Relaxed structures: I4/mmm WSi2(001) on Pnma Ca3AsN(001)

6 cells of WSi2(001) on 1 of Ca3AsN(001), with [100] along [100]; the film is strained by +4.4% and −1.2% in the plane and −0.5% along its normal. The learned potential PET-MAD placed the film on the substrate, for up to three pairs of terminations. DFT then relaxed up to 6 Å on each side of the interface, with the rest of the substrate held and the rest of the film rigid, and the same atoms of each slab alone.

The interface (14 As, 42 Ca, 14 N, 36 Si and 18 W atoms), relaxed in r2SCAN+rVV10:
124
Lattice="6.6902 0 0 0 9.4959 0 0 0 48" pbc="T T F"
Ca 5.352 0.02 6.759
Ca 5.351 4.737 6.757
N 3.469 4.758 7.922
Ca 3.136 7.123 7.857
N 3.468 9.485 7.923
Ca 3.171 2.375 7.988
As 6.565 2.381 8.055
As 6.498 7.124 8.101
Ca 1.4 4.808 9.261
Ca 1.4 9.437 9.263
Ca 4.75 4.848 9.882
Ca 4.748 9.39 9.883
Ca 6.66 2.374 11.09
As 3.225 7.122 11.242
N 0.011 0.014 11.255
As 3.395 2.374 11.275
N 0.011 4.734 11.255
Ca 0.06 7.122 11.391
Ca 1.872 0.17 12.702
Ca 1.872 4.578 12.702
Ca 5.217 0.17 13.101
Ca 5.217 4.578 13.101
Ca 3.374 7.122 14.343
N 3.345 0 14.577
As 0.086 2.374 14.57
N 3.345 4.748 14.577
As 6.604 7.122 14.583
Ca 3.316 2.374 14.81
Ca 1.473 4.918 16.052
Ca 1.473 9.326 16.052
Ca 4.818 4.918 16.451
Ca 4.818 9.326 16.451
Ca 6.661 2.374 17.693
N 0 0 17.926
As 3.431 2.374 17.933
N 0 4.748 17.926
As 3.259 7.122 17.92
Ca 0.029 7.122 18.16
Ca 1.872 0.17 19.402
Ca 1.872 4.578 19.402
Ca 5.217 0.17 19.801
Ca 5.217 4.578 19.801
Ca 3.374 7.122 21.042
N 3.345 0 21.276
As 0.086 2.374 21.27
N 3.345 4.748 21.276
As 6.604 7.122 21.282
Ca 3.316 2.374 21.51
Ca 1.473 4.918 22.751
Ca 1.473 9.326 22.751
Ca 4.818 4.918 23.15
Ca 4.818 9.326 23.15
Ca 6.549 2.374 24.417
As 3.48 2.375 24.459
N 0.009 4.78 24.647
N 0.009 9.465 24.646
As 3.291 7.122 24.692
Ca 0.124 7.122 24.895
Ca 1.984 0.353 25.966
Ca 1.984 4.395 25.966
Ca 5.229 0.095 26.595
Ca 5.228 4.655 26.595
As 0.141 2.375 27.587
N 3.221 0.088 27.888
N 3.22 4.662 27.89
Ca 3.423 7.124 27.99
As 6.481 7.125 28.269
Ca 3.811 2.375 28.569
Ca 1.258 0.038 29.03
Ca 1.255 4.714 29.029
Si 6.331 7.13 30.89
Si 2.726 7.132 31.001
Si 6.084 0.839 31.123
Si 6.081 3.932 31.122
Si 2.942 0.78 31.196
Si 2.946 3.991 31.195
W 1.152 5.543 32.349
W 1.151 8.721 32.349
W 1.18 2.385 32.379
W 4.514 2.385 32.407
W 4.53 5.597 32.373
W 4.53 8.67 32.373
Si 2.85 0.786 33.642
Si 6.19 0.782 33.619
Si 2.851 3.984 33.642
Si 6.189 3.988 33.619
Si 2.81 7.133 33.585
Si 6.22 7.133 33.602
Si 1.163 2.384 34.926
Si 4.52 2.384 34.944
Si 1.165 5.555 34.929
Si 4.514 5.564 34.926
Si 1.165 8.709 34.928
Si 4.514 8.701 34.926
W 2.839 0.802 36.224
W 6.184 0.802 36.224
W 2.839 3.967 36.224
W 6.184 3.967 36.224
W 2.839 7.132 36.224
W 6.184 7.132 36.224
Si 1.168 2.383 37.499
Si 4.513 2.383 37.499
Si 1.168 5.548 37.499
Si 4.513 5.548 37.499
Si 1.168 8.714 37.499
Si 4.513 8.714 37.499
Si 2.841 0.801 38.795
Si 6.186 0.801 38.795
Si 2.841 3.966 38.795
Si 6.186 3.966 38.795
Si 2.841 7.131 38.795
Si 6.186 7.131 38.795
W 1.166 2.385 40.046
W 4.511 2.385 40.046
W 1.166 5.55 40.046
W 4.511 5.55 40.046
W 1.166 8.715 40.046
W 4.511 8.715 40.046
Si 2.841 0.8 41.29
Si 6.186 0.8 41.29
Si 2.841 3.966 41.29
Si 6.186 3.966 41.29
Si 2.841 7.131 41.29
Si 6.186 7.131 41.29

The slab of Pnma Ca3AsN(001) alone (14 As, 42 Ca and 14 N atoms), relaxed in r2SCAN+rVV10:
70
Lattice="6.6902 0 0 0 9.4959 0 0 0 35.84" pbc="T T F"
Ca 5.351 4.737 6.75
Ca 5.352 0.02 6.752
Ca 3.136 7.123 7.85
N 3.469 4.758 7.915
N 3.468 9.485 7.916
Ca 3.171 2.375 7.981
As 6.565 2.381 8.048
As 6.498 7.124 8.094
Ca 1.4 4.808 9.255
Ca 1.4 9.437 9.256
Ca 4.75 4.848 9.875
Ca 4.748 9.39 9.877
Ca 6.66 2.374 11.083
N 0.011 0.014 11.248
N 0.011 4.734 11.248
As 3.225 7.122 11.235
As 3.395 2.374 11.268
Ca 0.06 7.122 11.385
Ca 1.872 0.17 12.696
Ca 1.872 4.578 12.696
Ca 5.217 0.17 13.095
Ca 5.217 4.578 13.095
Ca 3.374 7.122 14.336
N 3.345 0 14.57
As 0.086 2.374 14.563
N 3.345 4.748 14.57
As 6.604 7.122 14.576
Ca 3.316 2.374 14.804
Ca 1.473 4.918 16.045
Ca 1.473 9.326 16.045
Ca 4.818 4.918 16.444
Ca 4.818 9.326 16.444
Ca 6.661 2.374 17.686
N 0 0 17.919
As 3.431 2.374 17.926
N 0 4.748 17.919
As 3.259 7.122 17.913
Ca 0.029 7.122 18.153
Ca 1.872 0.17 19.395
Ca 1.872 4.578 19.395
Ca 5.217 0.17 19.794
Ca 5.217 4.578 19.794
Ca 3.374 7.122 21.035
N 3.345 0 21.269
As 0.086 2.374 21.263
N 3.345 4.748 21.269
As 6.604 7.122 21.276
Ca 3.316 2.374 21.503
Ca 1.473 4.918 22.744
Ca 1.473 9.326 22.744
Ca 4.818 4.918 23.144
Ca 4.818 9.326 23.144
Ca 6.629 2.374 24.449
As 3.472 2.374 24.627
N 6.687 4.76 24.614
As 3.32 7.122 24.613
N 6.687 9.484 24.614
Ca 0.031 7.122 24.77
Ca 1.941 0.103 25.977
Ca 1.941 4.644 25.977
Ca 5.285 0.06 26.581
Ca 5.285 4.69 26.581
As 0.185 2.375 27.774
As 0.117 7.123 27.814
N 3.201 0.01 27.946
N 3.201 4.74 27.946
Ca 3.501 7.123 27.863
Ca 3.537 2.375 27.995
Ca 1.299 4.763 29.093
Ca 1.299 9.483 29.093

The strained slab of I4/mmm WSi2(001) alone (36 Si and 18 W atoms), relaxed in r2SCAN+rVV10:
54
Lattice="6.6902 0 0 0 9.4959 0 0 0 24" pbc="T T F"
Si 2.883 0.804 6.934
Si 6.228 0.804 6.934
Si 2.883 3.97 6.934
Si 6.228 3.97 6.934
Si 2.883 7.135 6.934
Si 6.228 7.135 6.934
W 1.21 2.387 8.147
W 4.556 2.387 8.147
W 1.21 5.553 8.147
W 4.555 5.552 8.147
W 1.21 8.718 8.147
W 4.555 8.718 8.147
Si 2.883 0.804 9.417
Si 6.228 0.804 9.417
Si 2.883 3.97 9.417
Si 6.228 3.97 9.417
Si 2.883 7.135 9.417
Si 6.228 7.135 9.417
Si 1.21 2.386 10.709
Si 4.556 2.386 10.708
Si 1.21 5.552 10.708
Si 4.556 5.552 10.709
Si 1.21 8.717 10.708
Si 4.556 8.717 10.709
W 2.883 0.804 12
W 6.228 0.804 12
W 2.883 3.969 12
W 6.228 3.969 12
W 2.883 7.135 12
W 6.228 7.135 12
Si 1.212 2.385 13.275
Si 4.557 2.385 13.275
Si 1.212 5.551 13.275
Si 4.557 5.551 13.275
Si 1.212 8.716 13.275
Si 4.557 8.716 13.275
Si 2.884 0.803 14.571
Si 6.229 0.803 14.571
Si 2.884 3.968 14.571
Si 6.229 3.968 14.571
Si 2.884 7.134 14.571
Si 6.229 7.134 14.571
W 1.21 2.387 15.822
W 4.555 2.387 15.822
W 1.21 5.552 15.822
W 4.555 5.552 15.822
W 1.21 8.717 15.822
W 4.555 8.717 15.822
Si 2.885 0.803 17.066
Si 6.23 0.803 17.066
Si 2.885 3.968 17.066
Si 6.23 3.968 17.066
Si 2.885 7.133 17.066
Si 6.23 7.133 17.066

The interface (14 As, 42 Ca, 14 N, 36 Si and 18 W atoms), relaxed in r2SCAN+rVV10:
124
Lattice="6.6902 0 0 0 9.4959 0 0 0 48" pbc="T T F"
Ca 5.495 0.031 6.73
Ca 1.103 4.737 6.653
N 3.012 4.757 7.794
Ca 3.396 7.095 7.769
Ca 3.325 2.394 7.911
N 3.589 9.481 7.866
As 6.66 2.392 8.043
As 6.621 7.099 8.076
Ca 1.516 9.416 9.245
Ca 5.029 4.783 9.472
Ca 1.702 4.892 9.665
Ca 4.812 9.408 9.845
Ca 6.671 2.369 11.061
N 0.033 0.012 11.247
As 3.408 2.396 11.204
As 3.308 7.096 11.204
N 6.681 4.734 11.263
Ca 6.665 7.127 11.381
Ca 1.872 0.17 12.692
Ca 1.872 4.578 12.692
Ca 5.217 0.17 13.091
Ca 5.217 4.578 13.091
Ca 3.374 7.122 14.332
N 3.345 0 14.566
As 0.086 2.374 14.56
N 3.345 4.748 14.566
As 6.604 7.122 14.573
Ca 3.316 2.374 14.8
Ca 1.473 4.918 16.041
Ca 1.473 9.326 16.041
Ca 4.818 4.918 16.441
Ca 4.818 9.326 16.441
Ca 6.661 2.374 17.682
N 0 0 17.916
As 3.431 2.374 17.922
N 0 4.748 17.916
As 3.259 7.122 17.909
Ca 0.029 7.122 18.149
Ca 1.872 0.17 19.391
Ca 1.872 4.578 19.391
Ca 5.217 0.17 19.79
Ca 5.217 4.578 19.79
Ca 3.374 7.122 21.032
N 3.345 0 21.265
As 0.086 2.374 21.259
N 3.345 4.748 21.265
As 6.604 7.122 21.272
Ca 3.316 2.374 21.499
Ca 1.473 4.918 22.741
Ca 1.473 9.326 22.741
Ca 4.818 4.918 23.14
Ca 4.818 9.326 23.14
Ca 0.039 2.365 24.369
As 3.372 2.4 24.518
N 6.672 4.744 24.589
As 3.255 7.108 24.608
N 6.681 9.493 24.608
Ca 0.015 7.119 24.835
Ca 1.925 0.206 25.987
Ca 4.974 4.393 26.174
Ca 1.651 4.628 26.401
Ca 5.237 0.175 26.645
As 0.103 2.41 27.791
As 0.039 7.111 27.844
Ca 3.381 7.106 27.843
N 3.204 0.051 27.879
N 3.564 4.698 27.908
Ca 3.245 2.406 28.468
Ca 1.347 9.316 29.142
Ca 5.432 4.914 29.185
Si 3.4 7.101 31.098
Si 0.055 7.105 31.211
Si 3.415 0.672 31.257
Si 6.64 0.904 31.303
Si 0.169 3.785 31.298
Si 3.383 4.036 31.265
W 1.777 2.314 32.527
W 5.03 2.389 32.526
W 1.704 5.511 32.502
W 5.074 5.554 32.501
W 1.727 8.65 32.497
W 5.091 8.691 32.503
Si 3.4 7.1 33.718
Si 3.418 0.745 33.767
Si 0.064 0.755 33.766
Si 0.047 3.951 33.765
Si 3.384 3.958 33.767
Si 0.055 7.101 33.757
Si 1.73 2.35 35.069
Si 5.072 2.352 35.068
Si 1.73 5.521 35.064
Si 5.065 5.528 35.063
Si 1.736 8.67 35.063
Si 5.071 8.676 35.064
W 0.056 0.768 36.36
W 3.401 0.768 36.36
W 0.056 3.933 36.36
W 3.401 3.933 36.36
W 0.056 7.099 36.36
W 3.401 7.099 36.36
Si 1.729 2.349 37.635
Si 5.075 2.349 37.635
Si 1.729 5.515 37.635
Si 5.075 5.515 37.635
Si 1.729 8.68 37.635
Si 5.075 8.68 37.635
Si 0.057 0.767 38.931
Si 3.402 0.767 38.931
Si 0.057 3.933 38.931
Si 3.402 3.933 38.931
Si 0.057 7.098 38.931
Si 3.402 7.098 38.931
W 1.727 2.351 40.182
W 5.073 2.351 40.182
W 1.727 5.516 40.182
W 5.073 5.516 40.182
W 1.727 8.682 40.182
W 5.073 8.682 40.182
Si 0.057 0.767 41.426
Si 3.402 0.767 41.426
Si 0.057 3.932 41.426
Si 3.402 3.932 41.426
Si 0.057 7.097 41.426
Si 3.402 7.097 41.426

The slab of Pnma Ca3AsN(001) alone (14 As, 42 Ca and 14 N atoms), relaxed in r2SCAN+rVV10:
70
Lattice="6.6902 0 0 0 9.4959 0 0 0 35.84" pbc="T T F"
Ca 5.495 0.031 6.737
Ca 1.103 4.737 6.66
N 3.012 4.757 7.801
Ca 3.396 7.095 7.776
Ca 3.325 2.394 7.919
N 3.589 9.481 7.874
As 6.66 2.392 8.05
As 6.621 7.099 8.083
Ca 1.516 9.416 9.252
Ca 5.029 4.783 9.479
Ca 1.702 4.892 9.673
Ca 4.812 9.408 9.852
Ca 6.671 2.369 11.068
As 3.408 2.396 11.211
As 3.308 7.096 11.212
N 0.033 0.012 11.255
N 6.681 4.734 11.271
Ca 6.665 7.127 11.388
Ca 1.872 0.17 12.699
Ca 1.872 4.578 12.699
Ca 5.217 0.17 13.098
Ca 5.217 4.578 13.098
Ca 3.374 7.122 14.34
N 3.345 0 14.574
As 0.086 2.374 14.567
N 3.345 4.748 14.574
As 6.604 7.122 14.58
Ca 3.316 2.374 14.807
Ca 1.473 4.918 16.049
Ca 1.473 9.326 16.049
Ca 4.818 4.918 16.448
Ca 4.818 9.326 16.448
Ca 6.661 2.374 17.689
N 0 0 17.923
As 3.431 2.374 17.93
N 0 4.748 17.923
As 3.259 7.122 17.917
Ca 0.029 7.122 18.157
Ca 1.872 0.17 19.398
Ca 1.872 4.578 19.398
Ca 5.217 0.17 19.798
Ca 5.217 4.578 19.798
Ca 3.374 7.122 21.039
N 3.345 0 21.273
As 0.086 2.374 21.266
N 3.345 4.748 21.273
As 6.604 7.122 21.279
Ca 3.316 2.374 21.507
Ca 1.473 4.918 22.748
Ca 1.473 9.326 22.748
Ca 4.818 4.918 23.147
Ca 4.818 9.326 23.147
Ca 0.023 2.37 24.454
N 0.01 4.761 24.602
N 6.663 9.486 24.615
As 3.384 2.401 24.656
As 3.296 7.099 24.668
Ca 0.015 7.127 24.79
Ca 1.882 0.082 26.008
Ca 4.983 4.609 26.189
Ca 1.657 4.709 26.368
Ca 5.176 0.087 26.583
As 0.069 2.403 27.791
As 0.031 7.108 27.815
Ca 3.364 7.109 27.936
N 3.089 0.013 27.995
Ca 3.298 2.401 28.079
N 3.687 4.742 28.068
Ca 1.161 9.472 29.114
Ca 5.618 4.766 29.193
